Relaxed structures: Fm-3m Pd(110) on P-3m1 SrMg2As2(0001)

8 cells of Pd(110) on 5 of SrMg2As2(0001), with [001] along [1-100]; the film is strained by −0.2% and −2.2% in the plane and +1.8% along its normal. The learned potential PET-MAD placed the film on the substrate, for up to three pairs of terminations. DFT then relaxed up to 6 Å on each side of the interface, with the rest of the substrate held and the rest of the film rigid, and the same atoms of each slab alone.

The interface (As30Mg30Pd72Sr15), relaxed in r2SCAN+rVV10:
147
Lattice="0 7.6245 0 -11.0049 -3.8122 0 0 0 46.08" pbc="T T F"
Mg -8.808 -2.538 6.784
Mg -6.607 1.274 6.784
Mg -2.205 1.274 6.784
Mg -4.406 5.087 6.784
Mg -0.004 5.087 6.784
As -6.606 -1.269 7.37
As -8.807 2.544 7.37
As -4.405 2.544 7.37
As -0.003 2.544 7.37
As -2.204 6.356 7.37
Sr -11.004 -3.808 9.381
Sr -8.803 0.004 9.381
Sr -4.401 0.004 9.381
Sr -6.602 3.816 9.381
Sr -2.2 3.816 9.381
As -8.804 -2.542 11.3
As -6.603 1.271 11.3
As -2.201 1.271 11.3
As -4.402 5.083 11.3
As 0 5.083 11.3
Mg -6.603 -1.271 12.106
Mg -8.804 2.542 12.106
Mg -4.402 2.542 12.106
Mg 0 2.542 12.106
Mg -2.201 6.354 12.106
Mg -8.804 -2.542 14.005
Mg -6.603 1.271 14.005
Mg -2.201 1.271 14.005
Mg -4.402 5.083 14.005
Mg 0 5.083 14.005
As -6.603 -1.271 14.811
As -8.804 2.542 14.811
As -4.402 2.542 14.811
As 0 2.542 14.811
As -2.201 6.354 14.811
Sr -8.804 0 16.75
Sr -4.402 0 16.75
Sr 0 0 16.75
Sr -6.603 3.812 16.75
Sr -2.201 3.812 16.75
As -8.804 -2.542 18.688
As -6.603 1.271 18.688
As -2.201 1.271 18.688
As -4.402 5.083 18.688
As 0 5.083 18.688
Mg -6.603 -1.271 19.495
Mg -8.804 2.542 19.495
Mg -4.402 2.542 19.495
Mg 0 2.542 19.495
Mg -2.201 6.354 19.495
Mg -8.804 -2.542 21.393
Mg -6.603 1.271 21.393
Mg -2.201 1.271 21.393
Mg -4.402 5.083 21.393
Mg 0 5.083 21.393
As -6.611 -1.262 22.184
As -8.822 2.539 22.204
As -4.394 2.55 22.185
As -0.001 2.527 22.213
As -2.184 6.351 22.204
Sr -8.837 -0.013 24.136
Sr -4.382 0.029 24.059
Sr -6.626 3.842 24.058
Sr -2.171 3.801 24.137
Sr -0.001 0.002 24.201
As -6.614 1.281 25.776
As -4.395 5.094 25.777
As -8.659 -2.501 26.106
As -2.351 1.311 26.106
As -0.002 5.097 26.163
Mg -8.644 2.589 26.837
Mg -4.673 2.677 26.848
Mg -2.363 6.4 26.839
Mg -11.004 -1.259 26.892
Mg -6.338 -1.136 26.853
Pd -4.083 0.556 28.099
Pd -6.917 4.361 28.094
Pd -9.63 0.682 28.22
Pd -6.862 0.943 28.222
Pd -1.371 4.494 28.223
Pd -4.142 4.752 28.224
Pd -9.647 -3.038 28.297
Pd -1.358 0.779 28.295
Pd -8.217 -1.152 29.57
Pd -5.549 -1.124 29.602
Pd -11.003 2.63 29.614
Pd -5.453 2.686 29.606
Pd -2.785 2.664 29.571
Pd -11.002 -1.147 29.707
Pd -8.29 2.661 29.688
Pd -2.711 6.471 29.687
Pd -9.634 -3.06 31.039
Pd -9.618 0.739 31.033
Pd -6.874 0.757 30.988
Pd -4.125 0.752 30.992
Pd -1.371 0.756 31.04
Pd -1.383 4.549 31.033
Pd -6.875 4.566 30.992
Pd -4.128 4.573 30.99
Pd -8.244 -1.159 32.403
Pd -5.504 -1.156 32.405
Pd -8.248 2.651 32.431
Pd -5.504 2.657 32.404
Pd -2.764 2.654 32.405
Pd -0.002 2.654 32.445
Pd -2.76 6.465 32.43
Pd -0.002 6.46 32.415
Pd -9.632 -3.064 33.823
Pd -9.632 0.748 33.823
Pd -6.881 0.748 33.823
Pd -4.129 0.748 33.823
Pd -1.378 0.748 33.823
Pd -6.881 4.56 33.823
Pd -4.129 4.56 33.823
Pd -1.378 4.56 33.823
Pd -8.255 -1.157 35.196
Pd -5.504 -1.157 35.196
Pd -8.255 2.655 35.196
Pd -5.504 2.655 35.196
Pd -2.753 2.655 35.196
Pd -0.002 2.655 35.196
Pd -2.753 6.467 35.196
Pd -0.002 6.467 35.196
Pd -9.627 -3.063 36.595
Pd -9.627 0.75 36.595
Pd -6.875 0.75 36.595
Pd -4.124 0.75 36.595
Pd -1.373 0.75 36.595
Pd -6.875 4.562 36.595
Pd -4.124 4.562 36.595
Pd -1.373 4.562 36.595
Pd -11.002 -1.157 38.023
Pd -8.251 -1.157 38.023
Pd -5.499 -1.157 38.023
Pd -11.002 2.655 38.023
Pd -8.251 2.655 38.023
Pd -5.499 2.655 38.023
Pd -2.748 2.655 38.023
Pd -2.748 6.467 38.023
Pd -9.625 -3.064 39.331
Pd -9.625 0.748 39.331
Pd -6.874 0.748 39.331
Pd -4.123 0.748 39.331
Pd -1.371 0.748 39.331
Pd -6.874 4.561 39.331
Pd -4.123 4.561 39.331
Pd -1.371 4.561 39.331

The strained slab of Fm-3m Pd(110) alone (Pd72), relaxed in r2SCAN+rVV10:
72
Lattice="0 7.6245 0 -11.0049 -3.8122 0 0 0 25.6" pbc="T T F"
Pd -9.629 -3.063 7.286
Pd -9.629 0.749 7.286
Pd -6.878 0.749 7.286
Pd -4.126 0.749 7.286
Pd -1.375 0.749 7.286
Pd -6.878 4.562 7.286
Pd -4.126 4.562 7.286
Pd -1.375 4.562 7.286
Pd -8.255 -1.157 8.586
Pd -5.503 -1.157 8.586
Pd -8.255 2.656 8.586
Pd -5.503 2.656 8.586
Pd -2.752 2.656 8.586
Pd -0.001 2.656 8.586
Pd -2.752 6.468 8.586
Pd -0.001 6.468 8.586
Pd -9.632 -3.063 10.012
Pd -9.632 0.749 10.012
Pd -6.881 0.749 10.012
Pd -4.129 0.749 10.012
Pd -1.378 0.749 10.012
Pd -6.881 4.562 10.012
Pd -4.129 4.562 10.012
Pd -1.378 4.562 10.012
Pd -8.257 -1.157 11.405
Pd -5.506 -1.157 11.405
Pd -8.257 2.655 11.405
Pd -5.506 2.655 11.405
Pd -2.755 2.655 11.405
Pd -0.004 2.655 11.405
Pd -2.755 6.467 11.405
Pd -0.004 6.467 11.405
Pd -9.633 -3.063 12.805
Pd -9.633 0.749 12.805
Pd -6.882 0.749 12.805
Pd -4.131 0.749 12.805
Pd -1.379 0.749 12.805
Pd -6.882 4.561 12.805
Pd -4.131 4.561 12.805
Pd -1.379 4.561 12.805
Pd -8.257 -1.156 14.178
Pd -5.505 -1.156 14.178
Pd -8.257 2.656 14.178
Pd -5.505 2.656 14.178
Pd -2.754 2.656 14.178
Pd -0.003 2.656 14.178
Pd -2.754 6.468 14.178
Pd -0.003 6.468 14.178
Pd -9.628 -3.061 15.577
Pd -9.628 0.751 15.577
Pd -6.877 0.751 15.577
Pd -4.126 0.751 15.577
Pd -1.374 0.751 15.577
Pd -6.877 4.563 15.577
Pd -4.126 4.563 15.577
Pd -1.374 4.563 15.577
Pd -11.003 -1.156 17.005
Pd -8.252 -1.156 17.005
Pd -5.501 -1.156 17.005
Pd -11.003 2.656 17.005
Pd -8.252 2.656 17.005
Pd -5.501 2.656 17.005
Pd -2.749 2.656 17.005
Pd -2.749 6.468 17.005
Pd -9.627 -3.063 18.313
Pd -9.627 0.75 18.313
Pd -6.875 0.749 18.313
Pd -4.124 0.749 18.313
Pd -1.373 0.749 18.313
Pd -6.875 4.562 18.313
Pd -4.124 4.562 18.313
Pd -1.373 4.562 18.313
